Relaxed crystal structures

Fe12SiO4(PO4)7 (P1), relaxed in r2SCAN+U:
{"group": "P1", "cell": {"a": 6.004, "b": 9.624, "c": 10.423, "alpha": 90.12, "beta": 91.04, "gamma": 90.1}, "sites": [["Fe", "1a", 0, 0, 0], ["Fe", "1a", -0.0029, 0.4977, 0.0011], ["Fe", "1a", -0.0081, 0.2523, 0.4993], ["Fe", "1a", -0.0074, 0.7514, 0.5029], ["Fe", "1a", 0.2568, 0.0094, 0.7245], ["Fe", "1a", 0.2556, 0.504, 0.7223], ["Fe", "1a", 0.7272, 0.2613, 0.7841], ["Fe", "1a", 0.7299, 0.7579, 0.7853], ["Fe", "1a", 0.7265, 0.4928, 0.2821], ["Fe", "1a", 0.7251, 0.9936, 0.2802], ["Fe", "1a", 0.25, 0.2471, 0.2152], ["Fe", "1a", 0.2577, 0.7421, 0.2197], ["Si", "1a", 0.2326, 0.2811, 0.9015], ["P", "1a", 0.2345, 0.7818, 0.9004], ["P", "1a", 0.7541, 0.0371, 0.6023], ["P", "1a", 0.7506, 0.5351, 0.6032], ["P", "1a", 0.7459, 0.2182, 0.0981], ["P", "1a", 0.7568, 0.7166, 0.1017], ["P", "1a", 0.2301, 0.4681, 0.4021], ["P", "1a", 0.2279, 0.9697, 0.4011], ["O", "1a", 0.0095, 0.357, 0.8314], ["O", "1a", 0.0226, 0.8533, 0.8382], ["O", "1a", 0.9628, 0.113, 0.6651], ["O", "1a", 0.9636, 0.6065, 0.6641], ["O", "1a", 0.9552, 0.1435, 0.1593], ["O", "1a", 0.9663, 0.6449, 0.1658], ["O", "1a", 0.0183, 0.3961, 0.339], ["O", "1a", 0.0155, 0.8959, 0.3412], ["O", "1a", 0.2132, 0.1147, 0.8985], ["O", "1a", 0.2188, 0.6235, 0.8959], ["O", "1a", 0.763, 0.3748, 0.6091], ["O", "1a", 0.7697, 0.879, 0.6062], ["O", "1a", 0.7616, 0.376, 0.1048], ["O", "1a", 0.7738, 0.8756, 0.102], ["O", "1a", 0.2094, 0.1283, 0.3956], ["O", "1a", 0.2144, 0.6269, 0.4007], ["O", "1a", 0.2295, 0.3484, 0.0435], ["O", "1a", 0.2443, 0.8385, 0.038], ["O", "1a", 0.7393, 0.0943, 0.4654], ["O", "1a", 0.7437, 0.5897, 0.4652], ["O", "1a", 0.7398, 0.1655, 0.9567], ["O", "1a", 0.749, 0.6562, 0.965], ["O", "1a", 0.2362, 0.4088, 0.539], ["O", "1a", 0.2388, 0.9151, 0.5397], ["O", "1a", 0.4402, 0.3402, 0.8155], ["O", "1a", 0.4249, 0.8386, 0.8183], ["O", "1a", 0.5686, 0.095, 0.6893], ["O", "1a", 0.5595, 0.591, 0.6838], ["O", "1a", 0.5533, 0.159, 0.1761], ["O", "1a", 0.5647, 0.6642, 0.1844], ["O", "1a", 0.4214, 0.413, 0.3208], ["O", "1a", 0.4189, 0.9141, 0.3194]]}

Fe12VO4(PO4)7 (P1), relaxed in r2SCAN+U:
{"group": "P1", "cell": {"a": 6.055, "b": 9.643, "c": 10.48, "alpha": 90.1, "beta": 91.11, "gamma": 89.54}, "sites": [["Fe", "1a", 0, 0, 0], ["Fe", "1a", 0.0046, 0.5032, -0.0008], ["Fe", "1a", 0.0058, 0.2546, 0.4992], ["Fe", "1a", 0.0067, 0.7548, 0.4985], ["Fe", "1a", 0.2701, 0.0092, 0.7176], ["Fe", "1a", 0.2745, 0.5168, 0.7143], ["Fe", "1a", 0.7406, 0.2627, 0.7766], ["Fe", "1a", 0.7398, 0.761, 0.7811], ["Fe", "1a", 0.7431, 0.495, 0.2812], ["Fe", "1a", 0.74, 0.9959, 0.282], ["Fe", "1a", 0.271, 0.246, 0.2225], ["Fe", "1a", 0.2703, 0.7442, 0.217], ["V", "1a", 0.2446, 0.2897, 0.9018], ["P", "1a", 0.2415, 0.7842, 0.8986], ["P", "1a", 0.7677, 0.037, 0.5997], ["P", "1a", 0.7699, 0.5391, 0.5964], ["P", "1a", 0.7678, 0.2211, 0.1], ["P", "1a", 0.7667, 0.7203, 0.1004], ["P", "1a", 0.2465, 0.4712, 0.3998], ["P", "1a", 0.2439, 0.9705, 0.3988], ["O", "1a", 0.008, 0.3687, 0.8363], ["O", "1a", 0.0302, 0.8556, 0.8373], ["O", "1a", 0.977, 0.1093, 0.6617], ["O", "1a", 0.9788, 0.6102, 0.6592], ["O", "1a", 0.9797, 0.1485, 0.1598], ["O", "1a", 0.9774, 0.6479, 0.1617], ["O", "1a", 0.0385, 0.3985, 0.3368], ["O", "1a", 0.0344, 0.8991, 0.3368], ["O", "1a", 0.2228, 0.1131, 0.8981], ["O", "1a", 0.2264, 0.6255, 0.8951], ["O", "1a", 0.7855, 0.3804, 0.5975], ["O", "1a", 0.7869, 0.8785, 0.6023], ["O", "1a", 0.7854, 0.3797, 0.1031], ["O", "1a", 0.7829, 0.879, 0.1036], ["O", "1a", 0.2252, 0.1293, 0.397], ["O", "1a", 0.2274, 0.6298, 0.3962], ["O", "1a", 0.2586, 0.3559, 0.0526], ["O", "1a", 0.2517, 0.8408, 0.0356], ["O", "1a", 0.7577, 0.0952, 0.4633], ["O", "1a", 0.7615, 0.5975, 0.46], ["O", "1a", 0.7527, 0.1641, 0.9631], ["O", "1a", 0.757, 0.663, 0.9635], ["O", "1a", 0.2533, 0.4137, 0.5365], ["O", "1a", 0.2543, 0.9129, 0.5354], ["O", "1a", 0.4482, 0.3523, 0.8082], ["O", "1a", 0.4302, 0.8378, 0.8161], ["O", "1a", 0.5768, 0.0902, 0.6819], ["O", "1a", 0.5795, 0.5949, 0.6773], ["O", "1a", 0.58, 0.1683, 0.1839], ["O", "1a", 0.5779, 0.667, 0.1826], ["O", "1a", 0.439, 0.4169, 0.3202], ["O", "1a", 0.4337, 0.9173, 0.3162]]}

Fe12SbO4(PO4)7 (P1), relaxed in r2SCAN+U:
{"group": "P1", "cell": {"a": 6.005, "b": 9.719, "c": 10.645, "alpha": 89.67, "beta": 92.01, "gamma": 89.33}, "sites": [["Fe", "1a", 0, -0.003, 0], ["Fe", "1a", -0.0041, 0.5122, -0.0012], ["Fe", "1a", -0.0086, 0.2684, 0.494], ["Fe", "1a", -0.0021, 0.7704, 0.4961], ["Fe", "1a", 0.2644, 0.0145, 0.7109], ["Fe", "1a", 0.2623, 0.5224, 0.7134], ["Fe", "1a", 0.7612, 0.286, 0.7656], ["Fe", "1a", 0.7274, 0.767, 0.7765], ["Fe", "1a", 0.7337, 0.5121, 0.2807], ["Fe", "1a", 0.7182, 1.0065, 0.2807], ["Fe", "1a", 0.2555, 0.2727, 0.2254], ["Fe", "1a", 0.2597, 0.7534, 0.2132], ["Sb", "1a", 0.2999, 0.2817, 0.9131], ["P", "1a", 0.2315, 0.7873, 0.8936], ["P", "1a", 0.7599, 0.05, 0.5968], ["P", "1a", 0.7615, 0.5556, 0.5903], ["P", "1a", 0.737, 0.2418, 0.099], ["P", "1a", 0.7548, 0.7313, 0.0966], ["P", "1a", 0.2373, 0.4871, 0.4008], ["P", "1a", 0.224, 0.9855, 0.3891], ["O", "1a", 0.0237, 0.3719, 0.8473], ["O", "1a", 0.0137, 0.8583, 0.8375], ["O", "1a", 0.9751, 0.1238, 0.6529], ["O", "1a", 0.9724, 0.6241, 0.6546], ["O", "1a", 0.9621, 0.1629, 0.117], ["O", "1a", 0.9696, 0.6601, 0.1577], ["O", "1a", 0.0294, 0.4136, 0.3353], ["O", "1a", 0.0105, 0.9128, 0.3333], ["O", "1a", 0.2084, 0.0994, 0.8901], ["O", "1a", 0.2172, 0.6303, 0.891], ["O", "1a", 0.7813, 0.3977, 0.5904], ["O", "1a", 0.7845, 0.8926, 0.6005], ["O", "1a", 0.774, 0.3969, 0.1091], ["O", "1a", 0.7708, 0.8894, 0.0995], ["O", "1a", 0.2, 0.1435, 0.381], ["O", "1a", 0.2153, 0.6446, 0.3951], ["O", "1a", 0.2641, 0.3775, 0.0657], ["O", "1a", 0.251, 0.8419, 0.0289], ["O", "1a", 0.7398, 0.1069, 0.4616], ["O", "1a", 0.7539, 0.6147, 0.4559], ["O", "1a", 0.6332, 0.2071, 0.9663], ["O", "1a", 0.7395, 0.6737, 0.9629], ["O", "1a", 0.2403, 0.4272, 0.5341], ["O", "1a", 0.2467, 0.9329, 0.525], ["O", "1a", 0.4607, 0.3696, 0.788], ["O", "1a", 0.4148, 0.8418, 0.8089], ["O", "1a", 0.5741, 0.101, 0.6813], ["O", "1a", 0.5686, 0.6097, 0.6677], ["O", "1a", 0.5821, 0.1852, 0.1985], ["O", "1a", 0.5694, 0.6802, 0.181], ["O", "1a", 0.4336, 0.4344, 0.3256], ["O", "1a", 0.4095, 0.9308, 0.3062]]}

Fe11Ti(PO4)8 (P-1), relaxed in r2SCAN+U:
{"group": "P-1", "cell": {"a": 6.053, "b": 9.633, "c": 10.465, "alpha": 89.9, "beta": 91.06, "gamma": 89.91}, "sites": [["Ti", "1a", 0, 0, 0], ["Fe", "1c", 0, 0.5, 0], ["Fe", "2i", 0.0005, 0.2499, 0.5001], ["Fe", "2i", 0.2675, 0.0077, 0.7165], ["Fe", "2i", 0.2658, 0.5083, 0.7168], ["Fe", "2i", 0.7363, 0.2591, 0.7825], ["Fe", "2i", 0.7378, 0.7568, 0.7815], ["P", "2i", 0.2406, 0.2837, 0.8983], ["P", "2i", 0.2403, 0.7803, 0.8973], ["P", "2i", 0.7631, 0.033, 0.6007], ["P", "2i", 0.7624, 0.5326, 0.6002], ["O", "2i", 0.0297, 0.3552, 0.8366], ["O", "2i", 0.0321, 0.8527, 0.8342], ["O", "2i", 0.9736, 0.1048, 0.6617], ["O", "2i", 0.9721, 0.6049, 0.6617], ["O", "2i", 0.2276, 0.1251, 0.8932], ["O", "2i", 0.2218, 0.6217, 0.8957], ["O", "2i", 0.7803, 0.3738, 0.6029], ["O", "2i", 0.7802, 0.8741, 0.6028], ["O", "2i", 0.2468, 0.34, 0.0357], ["O", "2i", 0.2488, 0.838, 0.0342], ["O", "2i", 0.751, 0.0916, 0.4641], ["O", "2i", 0.7518, 0.5908, 0.4635], ["O", "2i", 0.4308, 0.3395, 0.8175], ["O", "2i", 0.4312, 0.8341, 0.8162], ["O", "2i", 0.5746, 0.0864, 0.6842], ["O", "2i", 0.573, 0.5861, 0.6826]]}

Fe11V2O4(PO4)7 (P1), relaxed in r2SCAN+U:
{"group": "P1", "cell": {"a": 6.056, "b": 9.644, "c": 10.483, "alpha": 90.02, "beta": 91.26, "gamma": 89.76}, "sites": [["Fe", "1a", 0, 0, 0], ["Fe", "1a", 0.0036, 0.5033, -0.0012], ["Fe", "1a", 0.0052, 0.2546, 0.499], ["V", "1a", 0.0065, 0.7549, 0.4983], ["Fe", "1a", 0.2682, 0.0101, 0.7176], ["Fe", "1a", 0.2746, 0.5168, 0.714], ["Fe", "1a", 0.7397, 0.263, 0.7763], ["Fe", "1a", 0.7376, 0.7625, 0.781], ["Fe", "1a", 0.7439, 0.4942, 0.2809], ["Fe", "1a", 0.7388, 0.9961, 0.2819], ["Fe", "1a", 0.271, 0.2459, 0.2223], ["Fe", "1a", 0.2714, 0.743, 0.2166], ["V", "1a", 0.2441, 0.2905, 0.9018], ["P", "1a", 0.2404, 0.7847, 0.8985], ["P", "1a", 0.7647, 0.0376, 0.5998], ["P", "1a", 0.7698, 0.5394, 0.5959], ["P", "1a", 0.7674, 0.2205, 0.0995], ["P", "1a", 0.7668, 0.72, 0.1001], ["P", "1a", 0.2483, 0.4707, 0.3993], ["P", "1a", 0.2429, 0.9704, 0.3988], ["O", "1a", 0.0078, 0.3693, 0.8357], ["O", "1a", 0.0292, 0.8561, 0.8374], ["O", "1a", 0.9754, 0.1098, 0.6615], ["O", "1a", 0.9801, 0.6119, 0.657], ["O", "1a", 0.979, 0.1481, 0.1599], ["O", "1a", 0.9775, 0.6474, 0.1612], ["O", "1a", 0.0391, 0.3981, 0.3366], ["O", "1a", 0.0321, 0.8976, 0.3386], ["O", "1a", 0.2223, 0.1139, 0.8982], ["O", "1a", 0.225, 0.626, 0.8945], ["O", "1a", 0.7857, 0.381, 0.5972], ["O", "1a", 0.7803, 0.8796, 0.6041], ["O", "1a", 0.7851, 0.3792, 0.1028], ["O", "1a", 0.7833, 0.8787, 0.1038], ["O", "1a", 0.224, 0.1289, 0.3968], ["O", "1a", 0.2327, 0.6288, 0.394], ["O", "1a", 0.2577, 0.3564, 0.0527], ["O", "1a", 0.2516, 0.8408, 0.0355], ["O", "1a", 0.7564, 0.0952, 0.4629], ["O", "1a", 0.761, 0.598, 0.4594], ["O", "1a", 0.7531, 0.1638, 0.9626], ["O", "1a", 0.7562, 0.6632, 0.9632], ["O", "1a", 0.2536, 0.4138, 0.5364], ["O", "1a", 0.2538, 0.9127, 0.5355], ["O", "1a", 0.4483, 0.3534, 0.8089], ["O", "1a", 0.4287, 0.8388, 0.8158], ["O", "1a", 0.5744, 0.0927, 0.6811], ["O", "1a", 0.5807, 0.5948, 0.6773], ["O", "1a", 0.5792, 0.1672, 0.1828], ["O", "1a", 0.5784, 0.6662, 0.1824], ["O", "1a", 0.4404, 0.4145, 0.3205], ["O", "1a", 0.4313, 0.9175, 0.3157]]}

Fe17V2O4(PO4)11 (P1), relaxed in r2SCAN+U:
{"group": "P1", "cell": {"a": 7.746, "b": 14.447, "c": 10.469, "alpha": 90, "beta": 90.88, "gamma": 51.41}, "sites": [["Fe", "1a", 0, 0, 0], ["Fe", "1a", 0.003, 0.3348, -0.0009], ["Fe", "1a", 0.0004, 0.6688, -0.001], ["Fe", "1a", 0.0077, 0.1676, 0.4997], ["Fe", "1a", 0.0016, 0.835, 0.4986], ["Fe", "1a", 0.2686, 0.9168, 0.7176], ["Fe", "1a", 0.2719, 0.2543, 0.7149], ["Fe", "1a", 0.2671, 0.5859, 0.7159], ["Fe", "1a", 0.7435, 0.9274, 0.7782], ["Fe", "1a", 0.7325, 0.265, 0.7796], ["Fe", "1a", 0.7371, 0.5954, 0.7814], ["Fe", "1a", 0.7404, 0.0837, 0.2816], ["Fe", "1a", 0.7405, 0.4164, 0.2814], ["Fe", "1a", 0.7378, 0.7508, 0.2817], ["Fe", "1a", 0.2685, 0.0744, 0.2229], ["Fe", "1a", 0.2704, 0.406, 0.216], ["Fe", "1a", 0.2684, 0.7399, 0.2169], ["V", "1a", 0.0027, 0.5022, 0.4983], ["V", "1a", 0.2436, 0.1126, 0.9016], ["P", "1a", 0.2384, 0.4453, 0.8983], ["P", "1a", 0.2409, 0.7757, 0.8989], ["P", "1a", 0.7621, 0.7706, 0.6], ["P", "1a", 0.7692, 0.1031, 0.5977], ["P", "1a", 0.765, 0.4368, 0.598], ["P", "1a", 0.7637, 0.8921, 0.1001], ["P", "1a", 0.7669, 0.2249, 0.0995], ["P", "1a", 0.7655, 0.5586, 0.1001], ["P", "1a", 0.2457, 0.2327, 0.3994], ["P", "1a", 0.2417, 0.5665, 0.3981], ["P", "1a", 0.2428, 0.8987, 0.3993], ["O", "1a", 0.0072, 0.2439, 0.8352], ["O", "1a", 0.0272, 0.5637, 0.8379], ["O", "1a", 0.0314, 0.8937, 0.8367], ["O", "1a", 0.973, 0.7484, 0.6613], ["O", "1a", 0.9789, 0.0803, 0.6609], ["O", "1a", 0.9749, 0.4165, 0.6583], ["O", "1a", 0.9741, 0.7735, 0.1611], ["O", "1a", 0.9774, 0.1064, 0.1608], ["O", "1a", 0.9761, 0.4402, 0.1613], ["O", "1a", 0.0359, 0.2542, 0.3374], ["O", "1a", 0.0315, 0.5875, 0.3377], ["O", "1a", 0.0331, 0.9209, 0.3368], ["O", "1a", 0.2232, 0.0016, 0.8986], ["O", "1a", 0.2226, 0.3446, 0.8948], ["O", "1a", 0.2227, 0.6759, 0.8954], ["O", "1a", 0.785, 0.9919, 0.6002], ["O", "1a", 0.7835, 0.325, 0.5991], ["O", "1a", 0.7767, 0.6603, 0.6043], ["O", "1a", 0.7819, 0.992, 0.1034], ["O", "1a", 0.7837, 0.3252, 0.1029], ["O", "1a", 0.7825, 0.6588, 0.1028], ["O", "1a", 0.226, 0.0103, 0.3974], ["O", "1a", 0.2305, 0.3432, 0.394], ["O", "1a", 0.2218, 0.6789, 0.3956], ["O", "1a", 0.2558, 0.1525, 0.0527], ["O", "1a", 0.2507, 0.4793, 0.0352], ["O", "1a", 0.2505, 0.8103, 0.0358], ["O", "1a", 0.7541, 0.8115, 0.4629], ["O", "1a", 0.7616, 0.1442, 0.461], ["O", "1a", 0.7547, 0.4797, 0.4615], ["O", "1a", 0.7514, 0.8586, 0.9628], ["O", "1a", 0.7559, 0.1905, 0.9626], ["O", "1a", 0.755, 0.5235, 0.9633], ["O", "1a", 0.2517, 0.193, 0.5369], ["O", "1a", 0.2513, 0.5246, 0.5349], ["O", "1a", 0.252, 0.8568, 0.5359], ["O", "1a", 0.4505, 0.0857, 0.8099], ["O", "1a", 0.4257, 0.4187, 0.8147], ["O", "1a", 0.4302, 0.7484, 0.8167], ["O", "1a", 0.5728, 0.8709, 0.6818], ["O", "1a", 0.5782, 0.2042, 0.6779], ["O", "1a", 0.5757, 0.5346, 0.6811], ["O", "1a", 0.5747, 0.9195, 0.1826], ["O", "1a", 0.5778, 0.2521, 0.1821], ["O", "1a", 0.5767, 0.5858, 0.1828], ["O", "1a", 0.4372, 0.1311, 0.3204], ["O", "1a", 0.4312, 0.4682, 0.3155], ["O", "1a", 0.4323, 0.7998, 0.3168]]}

Fe17V2O4(PO4)11 (P1), relaxed in r2SCAN+U:
{"group": "P1", "cell": {"a": 7.747, "b": 14.449, "c": 11.524, "alpha": 65.29, "beta": 75.72, "gamma": 51.4}, "sites": [["Fe", "1a", 0, 0, 0], ["Fe", "1a", -0.0036, 0.3346, -0.0005], ["Fe", "1a", -0.0039, 0.6651, 0.0011], ["Fe", "1a", 0.0017, 0.0003, 0.4998], ["Fe", "1a", -0.0009, 0.3345, 0.4986], ["Fe", "1a", 0.2642, 0.6763, 0.7196], ["Fe", "1a", 0.2676, 0.0151, 0.7147], ["Fe", "1a", 0.265, 0.3448, 0.7164], ["Fe", "1a", 0.739, 0.6673, 0.7795], ["Fe", "1a", 0.7282, 0.0037, 0.7807], ["Fe", "1a", 0.7344, 0.3325, 0.7817], ["Fe", "1a", 0.7368, 0.988, 0.2825], ["Fe", "1a", 0.7347, 0.3215, 0.282], ["Fe", "1a", 0.7362, 0.6553, 0.2826], ["Fe", "1a", 0.2653, 0.6648, 0.2234], ["Fe", "1a", 0.2658, -0.0001, 0.2177], ["Fe", "1a", 0.2652, 0.3325, 0.2172], ["V", "1a", 0.0006, 0.6665, 0.5006], ["V", "1a", 0.2392, 0.8109, 0.9026], ["P", "1a", 0.2344, 0.1444, 0.8994], ["P", "1a", 0.2378, 0.4743, 0.8994], ["P", "1a", 0.761, 0.5685, 0.6004], ["P", "1a", 0.7631, 0.9031, 0.5993], ["P", "1a", 0.7618, 0.2357, 0.5985], ["P", "1a", 0.7626, 0.857, 0.1008], ["P", "1a", 0.7624, 0.19, 0.1007], ["P", "1a", 0.7601, 0.5241, 0.1007], ["P", "1a", 0.2388, 0.0992, 0.3986], ["P", "1a", 0.24, 0.4308, 0.399], ["P", "1a", 0.2405, 0.7642, 0.4017], ["O", "1a", 0.0022, 0.9639, 0.8369], ["O", "1a", 0.0232, 0.2829, 0.8385], ["O", "1a", 0.0286, 0.6133, 0.8373], ["O", "1a", 0.9717, 0.5271, 0.6608], ["O", "1a", 0.9734, 0.8592, 0.662], ["O", "1a", 0.9712, 0.1939, 0.6602], ["O", "1a", 0.973, 0.718, 0.162], ["O", "1a", 0.973, 0.0512, 0.1625], ["O", "1a", 0.9707, 0.3852, 0.1612], ["O", "1a", 0.0298, 0.141, 0.3368], ["O", "1a", 0.0289, 0.4745, 0.3372], ["O", "1a", 0.031, 0.805, 0.3404], ["O", "1a", 0.2191, 0.7006, 0.8999], ["O", "1a", 0.2194, 0.0447, 0.8957], ["O", "1a", 0.2188, 0.376, 0.8958], ["O", "1a", 0.7758, 0.7918, 0.6036], ["O", "1a", 0.7791, 0.1237, 0.5998], ["O", "1a", 0.7801, 0.4557, 0.6026], ["O", "1a", 0.7805, 0.9557, 0.1043], ["O", "1a", 0.7786, 0.2897, 0.1032], ["O", "1a", 0.7779, 0.6229, 0.1042], ["O", "1a", 0.2217, 0.8774, 0.3978], ["O", "1a", 0.2198, 0.2124, 0.3955], ["O", "1a", 0.2259, 0.5421, 0.3961], ["O", "1a", 0.2526, 0.8, 0.0537], ["O", "1a", 0.246, 0.133, 0.0363], ["O", "1a", 0.2473, 0.4633, 0.0363], ["O", "1a", 0.7517, 0.6565, 0.4639], ["O", "1a", 0.7564, 0.9888, 0.4619], ["O", "1a", 0.7516, 0.3237, 0.4619], ["O", "1a", 0.7472, 0.5367, 0.9633], ["O", "1a", 0.7511, 0.8683, 0.9639], ["O", "1a", 0.7526, 0.2002, 0.964], ["O", "1a", 0.2485, 0.0124, 0.5358], ["O", "1a", 0.2479, 0.3441, 0.536], ["O", "1a", 0.2479, 0.6772, 0.5384], ["O", "1a", 0.4451, 0.815, 0.8101], ["O", "1a", 0.422, 0.1458, 0.8163], ["O", "1a", 0.4274, 0.4741, 0.8172], ["O", "1a", 0.572, 0.6391, 0.6834], ["O", "1a", 0.5722, 0.979, 0.6786], ["O", "1a", 0.5721, 0.3066, 0.6812], ["O", "1a", 0.5735, 0.8569, 0.1837], ["O", "1a", 0.5734, 0.1896, 0.183], ["O", "1a", 0.5714, 0.5237, 0.1834], ["O", "1a", 0.4292, 0.0272, 0.317], ["O", "1a", 0.4291, 0.3583, 0.317], ["O", "1a", 0.4316, 0.6914, 0.3212]]}

Fe11Ti(PO4)8 (P1), relaxed in r2SCAN+U:
{"group": "P1", "cell": {"a": 6.057, "b": 9.626, "c": 10.461, "alpha": 90.03, "beta": 90.75, "gamma": 90.06}, "sites": [["Fe", "1a", 0, 0, 0], ["Fe", "1a", 0.0036, 0.5006, -0.0007], ["Fe", "1a", -0.001, 0.2518, 0.4981], ["Fe", "1a", 0.0017, 0.7508, 0.4966], ["Fe", "1a", 0.2658, 0.0078, 0.7158], ["Ti", "1a", 0.2615, 0.504, 0.7226], ["Fe", "1a", 0.742, 0.2573, 0.7807], ["Fe", "1a", 0.7382, 0.7588, 0.781], ["Fe", "1a", 0.7358, 0.4921, 0.2803], ["Fe", "1a", 0.7369, 0.9928, 0.2816], ["Fe", "1a", 0.2669, 0.2414, 0.2162], ["Fe", "1a", 0.2658, 0.7428, 0.2165], ["P", "1a", 0.2437, 0.2803, 0.8994], ["P", "1a", 0.2408, 0.7854, 0.9002], ["P", "1a", 0.7639, 0.0332, 0.5995], ["P", "1a", 0.7604, 0.5362, 0.5974], ["P", "1a", 0.7645, 0.2179, 0.0995], ["P", "1a", 0.7633, 0.7177, 0.0996], ["P", "1a", 0.2386, 0.4672, 0.3964], ["P", "1a", 0.2392, 0.9687, 0.3975], ["O", "1a", 0.0368, 0.3557, 0.8362], ["O", "1a", 0.0306, 0.8558, 0.8378], ["O", "1a", 0.9732, 0.1066, 0.6612], ["O", "1a", 0.9691, 0.6097, 0.6574], ["O", "1a", 0.9734, 0.1457, 0.1615], ["O", "1a", 0.9729, 0.6457, 0.1612], ["O", "1a", 0.0286, 0.3952, 0.3352], ["O", "1a", 0.0296, 0.896, 0.3361], ["O", "1a", 0.2205, 0.1222, 0.8965], ["O", "1a", 0.2241, 0.6264, 0.9003], ["O", "1a", 0.7809, 0.3772, 0.6025], ["O", "1a", 0.7834, 0.8746, 0.6017], ["O", "1a", 0.7823, 0.3768, 0.1013], ["O", "1a", 0.7807, 0.8767, 0.1026], ["O", "1a", 0.2208, 0.1275, 0.395], ["O", "1a", 0.2211, 0.6262, 0.3944], ["O", "1a", 0.2526, 0.3402, 0.0351], ["O", "1a", 0.25, 0.8443, 0.0366], ["O", "1a", 0.7539, 0.0917, 0.4629], ["O", "1a", 0.7499, 0.5919, 0.4599], ["O", "1a", 0.7557, 0.1597, 0.9627], ["O", "1a", 0.7544, 0.6598, 0.9627], ["O", "1a", 0.2497, 0.4083, 0.5326], ["O", "1a", 0.2494, 0.9106, 0.5342], ["O", "1a", 0.4353, 0.3299, 0.8159], ["O", "1a", 0.4303, 0.8377, 0.8167], ["O", "1a", 0.5737, 0.0856, 0.6823], ["O", "1a", 0.5715, 0.5912, 0.6799], ["O", "1a", 0.5743, 0.1645, 0.1821], ["O", "1a", 0.5727, 0.6643, 0.1818], ["O", "1a", 0.4281, 0.4144, 0.3129], ["O", "1a", 0.429, 0.9154, 0.3146]]}
